Relaxed point defects in ScSb2 (I4/mcm)

Each is one defect in a periodic cell, named by the atoms that it adds and removes. Nearby atoms may have rearranged, and its site needn't be the most stable one. Unless it was free, the lattice is the bulk crystal's, which may come from another functional.

One Sc vacancy (Sb32Sc15), relaxed in r2SCAN:
47
Lattice="-6.7943 6.7943 -6.5003 -6.7943 -6.7943 -6.5003 -27.1773 0 -13.0006" pbc="T T T"
Sb -36.35 0.992 -22.823
Sc -33.972 0 -21.126
Sb -31.541 1.032 -19.605
Sb -29.549 -0.997 -19.483
Sb -32.943 4.414 -19.527
Sb -32.98 -2.379 -19.429
Sc -30.579 -3.401 -17.876
Sc -27.177 0 -17.876
Sc -30.579 3.401 -17.876
Sb -28.174 -2.372 -16.269
Sb -24.806 -0.997 -16.269
Sb -29.549 0.997 -16.269
Sb -26.181 2.372 -16.269
Sb -26.145 -4.364 -16.147
Sb -22.813 1.032 -16.147
Sb -28.209 4.364 -16.147
Sc -23.722 -3.339 -14.626
Sc -20.383 0 -14.626
Sc -23.839 3.456 -14.626
Sc -27.177 0 -14.485
Sb -19.351 -2.43 -13.105
Sb -21.415 2.43 -13.105
Sb -21.38 -4.423 -12.982
Sb -15.969 -1.029 -13.027
Sb -24.797 1.029 -13.027
Sb -19.386 4.423 -12.982
Sb -22.762 -0.992 -12.928
Sb -18.004 0.992 -12.928
Sc -16.982 -3.393 -11.376
Sc -20.383 0 -11.376
Sc -16.982 3.393 -11.376
Sb -12.597 -4.416 -9.823
Sb -18.004 -0.992 -9.823
Sb -14.581 4.416 -9.823
Sb -14.617 -2.381 -9.724
Sb -11.208 -1.029 -9.724
Sb -15.969 1.029 -9.724
Sb -12.56 2.381 -9.724
Sc -13.589 0 -8.266
Sc -10.25 -3.456 -8.125
Sc -10.133 3.339 -8.125
Sb -9.225 -1.032 -6.604
Sb -7.823 -4.414 -6.527
Sb -11.217 0.997 -6.482
Sb -7.786 2.379 -6.428
Sc -6.794 0 -4.875
Sb -4.364 -1.032 -3.146

One Sb vacancy (Sb31Sc16), relaxed in r2SCAN:
47
Lattice="-6.7943 6.7943 -6.5003 -6.7943 -6.7943 -6.5003 -27.1773 0 -13.0006" pbc="T T T"
Sb -36.365 1.003 -22.751
Sc -34.045 0.112 -21.174
Sb -29.637 -1.076 -19.501
Sb -31.651 0.937 -19.501
Sb -32.962 4.424 -19.501
Sc -27.15 -0.004 -17.898
Sc -30.579 3.424 -17.898
Sc -30.463 -3.471 -17.827
Sb -29.57 1.005 -16.371
Sb -28.161 -2.377 -16.27
Sb -24.778 -0.998 -16.251
Sb -22.777 1.003 -16.251
Sb -26.159 2.405 -16.257
Sb -28.169 4.415 -16.257
Sb -26.157 -4.381 -16.232
Sc -27.176 -0.01 -14.655
Sc -23.668 3.323 -14.674
Sc -23.785 -3.37 -14.603
Sc -20.365 0.015 -14.635
Sb -21.398 -4.412 -13.001
Sb -19.366 -2.38 -13.001
Sb -15.978 -1.001 -13.001
Sb -22.794 -0.94 -13.001
Sb -17.987 1.008 -13.001
Sb -24.871 1.12 -13.001
Sb -21.332 2.38 -13.001
Sb -19.356 4.407 -13.001
Sc -16.97 -3.379 -11.366
Sc -20.365 0.015 -11.366
Sc -13.587 -0.01 -11.346
Sc -16.996 3.399 -11.346
Sb -12.568 -4.381 -9.77
Sb -11.189 -0.998 -9.75
Sb -14.572 -2.377 -9.731
Sb -12.571 2.405 -9.744
Sb -14.581 4.415 -9.744
Sb -18.014 -1.028 -9.581
Sb -15.981 1.005 -9.63
Sc -10.201 -3.396 -8.155
Sc -13.562 -0.004 -8.103
Sc -10.176 3.416 -8.135
Sb -8.074 -4.677 -6.5
Sb -9.072 -1.091 -6.5
Sb -11.132 0.986 -6.5
Sb -7.811 2.448 -6.5
Sc -6.868 0.112 -4.827
Sb -4.425 -1.028 -3.42
